Relaxed structures from a DFT study of AlH(Me-amd) adsorbed on Ru(0001)

They can include metastable forms and reference structures, such as a clean host or a free molecule. Learned potentials proposed many of the starting structures, and made any amorphous part.

A slab (AlC4H10N2Ru64), relaxed in rev-vdW-DF2 with the first 32 atoms held:
81
Lattice="10.8425 0 0 -5.4212 9.3898 0 0 0 25" pbc="T T F"
Ru 0 1.565 6
Ru 2.711 1.565 6
Ru 5.421 1.565 6
Ru 8.132 1.565 6
Ru -1.355 3.912 6
Ru 1.355 3.912 6
Ru 4.066 3.912 6
Ru 6.777 3.912 6
Ru -2.711 6.26 6
Ru 0 6.26 6
Ru 2.711 6.26 6
Ru 5.421 6.26 6
Ru -4.066 8.607 6
Ru -1.355 8.607 6
Ru 1.355 8.607 6
Ru 4.066 8.607 6
Ru 1.355 0.783 8.138
Ru 4.066 0.783 8.138
Ru 6.777 0.783 8.138
Ru 9.487 0.783 8.138
Ru 0 3.13 8.138
Ru 2.711 3.13 8.138
Ru 5.421 3.13 8.138
Ru 8.132 3.13 8.138
Ru -1.355 5.477 8.138
Ru 1.355 5.477 8.138
Ru 4.066 5.477 8.138
Ru 6.777 5.477 8.138
Ru -2.711 7.825 8.138
Ru 0 7.825 8.138
Ru 2.711 7.825 8.138
Ru 5.421 7.825 8.138
Ru 0.009 1.56 10.267
Ru 2.716 1.562 10.269
Ru 5.427 1.559 10.278
Ru 8.139 1.565 10.277
Ru -1.351 3.91 10.265
Ru 1.364 3.907 10.267
Ru 4.081 3.905 10.256
Ru 6.781 3.9 10.259
Ru -2.697 6.262 10.259
Ru 0.003 6.254 10.277
Ru 2.716 6.26 10.259
Ru 5.42 6.261 10.266
Ru -4.053 8.598 10.257
Ru -1.347 8.605 10.278
Ru 1.36 8.605 10.273
Ru 4.069 8.602 10.259
Ru 1.356 0.769 12.334
Ru 4.063 0.784 12.334
Ru 6.783 0.784 12.336
Ru 9.497 0.773 12.33
Ru 0.001 3.129 12.331
Ru 2.722 3.136 12.333
Ru 5.412 3.11 12.334
Ru 8.145 3.106 12.33
Ru -1.329 5.478 12.33
Ru 1.368 5.473 12.33
Ru 4.024 5.461 12.341
Ru -2.698 7.843 12.334
Ru 0.002 7.819 12.335
Ru 2.713 7.823 12.337
Ru 5.414 7.868 12.343
Ru 6.83 5.447 12.406
H 7.141 5.268 14.066
Al 5.528 6.189 14.384
H 3.635 3.652 15.496
H -4.129 9.115 15.531
N 4.576 5.456 15.89
N 5.66 7.367 15.901
H 10.566 0 16.318
C 3.61 4.445 16.256
H 2.578 4.837 16.287
C -4.825 8.714 16.282
C 4.779 6.6 16.558
H 3.845 3.989 17.233
H -4.319 8.741 17.264
H 3.203 7.639 17.535
C 4.066 7.007 17.805
H 3.69 6.136 18.355
H 4.72 7.6 18.457

A slab (AlC4H10N2Ru64), relaxed in rev-vdW-DF2 with the first 32 atoms held:
81
Lattice="10.8425 0 0 -5.4212 9.3898 0 0 0 25" pbc="T T F"
Ru 0 1.565 6
Ru 2.711 1.565 6
Ru 5.421 1.565 6
Ru 8.132 1.565 6
Ru -1.355 3.912 6
Ru 1.355 3.912 6
Ru 4.066 3.912 6
Ru 6.777 3.912 6
Ru -2.711 6.26 6
Ru 0 6.26 6
Ru 2.711 6.26 6
Ru 5.421 6.26 6
Ru -4.066 8.607 6
Ru -1.355 8.607 6
Ru 1.355 8.607 6
Ru 4.066 8.607 6
Ru 1.355 0.783 8.138
Ru 4.066 0.783 8.138
Ru 6.777 0.783 8.138
Ru 9.487 0.783 8.138
Ru 0 3.13 8.138
Ru 2.711 3.13 8.138
Ru 5.421 3.13 8.138
Ru 8.132 3.13 8.138
Ru -1.355 5.477 8.138
Ru 1.355 5.477 8.138
Ru 4.066 5.477 8.138
Ru 6.777 5.477 8.138
Ru -2.711 7.825 8.138
Ru 0 7.825 8.138
Ru 2.711 7.825 8.138
Ru 5.421 7.825 8.138
Ru 8.133 1.567 10.25
Ru -0.001 1.568 10.262
Ru 2.726 1.566 10.253
Ru 5.427 1.559 10.28
Ru -1.345 3.907 10.277
Ru 1.362 3.905 10.266
Ru 4.072 3.91 10.278
Ru 6.784 3.908 10.272
Ru 5.429 6.25 10.252
Ru -2.703 6.26 10.277
Ru 0.008 6.257 10.269
Ru 2.717 6.257 10.267
Ru -4.058 8.597 10.262
Ru -1.351 8.606 10.267
Ru 1.362 8.603 10.267
Ru 4.077 8.606 10.261
Ru 4.093 0.781 12.332
Ru 6.786 0.774 12.33
Ru 9.456 0.771 12.336
Ru 5.425 3.127 12.335
Ru 8.14 3.129 12.332
Ru -0.007 3.15 12.336
Ru 2.729 3.152 12.332
Ru -1.35 5.479 12.334
Ru 1.358 5.469 12.332
Ru 4.067 5.484 12.33
Ru 6.782 5.48 12.332
Ru -2.694 7.801 12.335
Ru -0.002 7.827 12.332
Ru 2.722 7.829 12.337
Ru 5.402 7.796 12.339
Ru 1.402 0.806 12.403
H 1.723 0.97 14.066
Al 0.108 0.08 14.4
H 9.07 2.625 15.521
H 6.721 6.547 15.539
N 10.012 0.818 15.908
N 5.663 8.29 15.914
H 8.009 1.429 16.292
C 9.04 1.823 16.273
H 5.146 6.262 16.306
C 6.018 6.939 16.287
C 4.787 9.061 16.574
H 9.264 2.27 17.257
H 6.514 6.904 17.272
H 3.093 8.22 17.545
C 4.063 8.667 17.819
H 9.281 0.152 18.449
H 4.629 7.924 18.392

A slab (AlC4H10N2Ru64), relaxed in rev-vdW-DF2 with the first 32 atoms held:
81
Lattice="10.8425 0 0 -5.4212 9.3898 0 0 0 25" pbc="T T F"
Ru 0 1.565 6
Ru 2.711 1.565 6
Ru 5.421 1.565 6
Ru 8.132 1.565 6
Ru -1.355 3.912 6
Ru 1.355 3.912 6
Ru 4.066 3.912 6
Ru 6.777 3.912 6
Ru -2.711 6.26 6
Ru 0 6.26 6
Ru 2.711 6.26 6
Ru 5.421 6.26 6
Ru -4.066 8.607 6
Ru -1.355 8.607 6
Ru 1.355 8.607 6
Ru 4.066 8.607 6
Ru 1.355 0.783 8.138
Ru 4.066 0.783 8.138
Ru 6.777 0.783 8.138
Ru 9.487 0.783 8.138
Ru 0 3.13 8.138
Ru 2.711 3.13 8.138
Ru 5.421 3.13 8.138
Ru 8.132 3.13 8.138
Ru -1.355 5.477 8.138
Ru 1.355 5.477 8.138
Ru 4.066 5.477 8.138
Ru 6.777 5.477 8.138
Ru -2.711 7.825 8.138
Ru 0 7.825 8.138
Ru 2.711 7.825 8.138
Ru 5.421 7.825 8.138
Ru 0.016 1.566 10.253
Ru 2.716 1.559 10.281
Ru 5.423 1.567 10.25
Ru 8.131 1.568 10.262
Ru -1.349 3.905 10.266
Ru 1.361 3.91 10.278
Ru 4.073 3.907 10.272
Ru 6.787 3.907 10.277
Ru 2.718 6.25 10.252
Ru -2.703 6.257 10.269
Ru 0.007 6.257 10.267
Ru 5.429 6.26 10.277
Ru -4.061 8.606 10.266
Ru -1.348 8.603 10.268
Ru 1.367 8.606 10.261
Ru 4.074 8.597 10.262
Ru 1.383 0.781 12.332
Ru 4.076 0.774 12.33
Ru 6.746 0.77 12.337
Ru 2.714 3.127 12.335
Ru 5.429 3.129 12.332
Ru 8.125 3.15 12.336
Ru 0.018 3.152 12.332
Ru -1.352 5.469 12.332
Ru 1.357 5.484 12.33
Ru 4.072 5.48 12.332
Ru 6.782 5.479 12.335
Ru -2.713 7.827 12.332
Ru 0.012 7.829 12.337
Ru 2.692 7.796 12.339
Ru 5.438 7.801 12.335
Ru 9.534 0.806 12.401
H 9.857 0.975 14.062
Al 8.247 0.075 14.401
H 6.37 2.609 15.541
H 4.059 6.556 15.53
N 7.336 0.815 15.925
N 3.003 8.297 15.92
C 6.377 1.825 16.311
C 3.389 6.958 16.303
H 5.35 1.427 16.386
H 2.526 6.274 16.38
C 2.146 9.071 16.601
H 6.643 2.296 17.274
H 3.933 6.947 17.263
H 0.543 8.156 17.658
C 1.482 8.689 17.883
H 6.652 0.185 18.478
H 2.116 8.017 18.473

A slab (AlC4H10N2Ru64), relaxed in rev-vdW-DF2 with the first 32 atoms held:
81
Lattice="10.8425 0 0 -5.4212 9.3898 0 0 0 25" pbc="T T F"
Ru 0 1.565 6
Ru 2.711 1.565 6
Ru 5.421 1.565 6
Ru 8.132 1.565 6
Ru -1.355 3.912 6
Ru 1.355 3.912 6
Ru 4.066 3.912 6
Ru 6.777 3.912 6
Ru -2.711 6.26 6
Ru 0 6.26 6
Ru 2.711 6.26 6
Ru 5.421 6.26 6
Ru -4.066 8.607 6
Ru -1.355 8.607 6
Ru 1.355 8.607 6
Ru 4.066 8.607 6
Ru 1.355 0.783 8.138
Ru 4.066 0.783 8.138
Ru 6.777 0.783 8.138
Ru 9.487 0.783 8.138
Ru 0 3.13 8.138
Ru 2.711 3.13 8.138
Ru 5.421 3.13 8.138
Ru 8.132 3.13 8.138
Ru -1.355 5.477 8.138
Ru 1.355 5.477 8.138
Ru 4.066 5.477 8.138
Ru 6.777 5.477 8.138
Ru -2.711 7.825 8.138
Ru 0 7.825 8.138
Ru 2.711 7.825 8.138
Ru 5.421 7.825 8.138
Ru -0.003 1.566 10.257
Ru 2.726 1.563 10.259
Ru 5.429 1.562 10.277
Ru 8.136 1.561 10.279
Ru -1.345 3.907 10.277
Ru 1.361 3.906 10.265
Ru 4.07 3.907 10.276
Ru 6.783 3.905 10.273
Ru -2.708 6.254 10.258
Ru 0.007 6.258 10.267
Ru 2.716 6.259 10.266
Ru 5.431 6.255 10.262
Ru -4.059 8.597 10.267
Ru -1.349 8.612 10.256
Ru 1.363 8.603 10.271
Ru 4.074 8.609 10.256
Ru 4.089 0.777 12.333
Ru 6.778 0.773 12.335
Ru 9.471 0.775 12.333
Ru -0.011 3.147 12.33
Ru 2.73 3.149 12.331
Ru 5.421 3.128 12.336
Ru 8.139 3.128 12.334
Ru -1.355 5.488 12.329
Ru 1.356 5.475 12.331
Ru 4.071 5.486 12.329
Ru 6.78 5.474 12.336
Ru -2.673 7.789 12.34
Ru -0.007 7.825 12.333
Ru 2.725 7.828 12.334
Ru 5.392 7.792 12.346
Ru 1.355 0.841 12.407
H 1.337 1.194 14.067
Al -4.012 8.728 14.385
H 3.718 8.215 15.542
H -0.86 8.473 15.497
N 5.759 8.242 15.909
N -2.889 8.335 15.899
H -1.31 6.978 16.343
C 4.424 7.851 16.302
C -1.521 8.06 16.273
H 4.306 6.754 16.363
C -3.967 7.922 16.579
H -1.255 8.534 17.234
H 4.137 8.29 17.273
H 6.914 6.065 17.615
C -3.93 7.142 17.852
H -3.023 7.362 18.427
H 6.027 7.347 18.467

A slab (AlC4H10N2Ru64), relaxed in rev-vdW-DF2 with the first 32 atoms held:
81
Lattice="10.8425 0 0 -5.4212 9.3898 0 0 0 25" pbc="T T F"
Ru 0 1.565 6
Ru 2.711 1.565 6
Ru 5.421 1.565 6
Ru 8.132 1.565 6
Ru -1.355 3.912 6
Ru 1.355 3.912 6
Ru 4.066 3.912 6
Ru 6.777 3.912 6
Ru -2.711 6.26 6
Ru 0 6.26 6
Ru 2.711 6.26 6
Ru 5.421 6.26 6
Ru -4.066 8.607 6
Ru -1.355 8.607 6
Ru 1.355 8.607 6
Ru 4.066 8.607 6
Ru 1.355 0.783 8.138
Ru 4.066 0.783 8.138
Ru 6.777 0.783 8.138
Ru 9.487 0.783 8.138
Ru 0 3.13 8.138
Ru 2.711 3.13 8.138
Ru 5.421 3.13 8.138
Ru 8.132 3.13 8.138
Ru -1.355 5.477 8.138
Ru 1.355 5.477 8.138
Ru 4.066 5.477 8.138
Ru 6.777 5.477 8.138
Ru -2.711 7.825 8.138
Ru 0 7.825 8.138
Ru 2.711 7.825 8.138
Ru 5.421 7.825 8.138
Ru -1.352 8.606 10.235
Ru 0.004 1.563 10.272
Ru 2.718 1.554 10.272
Ru 5.429 1.556 10.271
Ru 8.138 1.557 10.268
Ru -1.345 3.911 10.268
Ru 1.364 3.906 10.262
Ru 4.076 3.915 10.259
Ru 6.781 3.91 10.267
Ru 5.424 6.25 10.259
Ru -2.699 6.257 10.271
Ru 0.003 6.257 10.269
Ru 2.722 6.253 10.263
Ru -4.053 8.606 10.272
Ru 1.36 8.606 10.269
Ru 4.076 8.603 10.262
Ru 1.36 0.78 12.325
Ru 4.079 0.767 12.329
Ru 6.77 0.803 12.339
Ru 9.495 0.807 12.323
Ru -0.017 3.111 12.323
Ru 2.726 3.087 12.313
Ru 5.434 3.127 12.33
Ru 8.136 3.128 12.336
Ru -1.377 5.472 12.339
Ru 6.786 5.468 12.33
Ru -2.69 7.821 12.329
Ru -0.02 7.836 12.348
Ru 5.466 7.832 12.313
Ru 1.369 5.426 12.381
Ru 4.061 5.479 12.421
Ru 2.762 7.839 12.381
N 1.88 5.423 14.443
C 3.265 5.939 14.427
N 3.021 7.397 14.443
Al 1.069 7.208 14.573
H 2.2 3.346 14.852
H 4.982 8.153 14.85
H 0.543 3.955 15.102
H 3.629 9.288 15.099
C 1.606 4.214 15.213
C 3.933 8.237 15.211
H 4.295 4.321 15.421
H 5.182 5.85 15.419
C 4.182 5.409 15.513
H 0.439 7.572 15.995
H 1.828 4.363 16.284
H 3.915 7.972 16.283
H 3.785 5.64 16.521
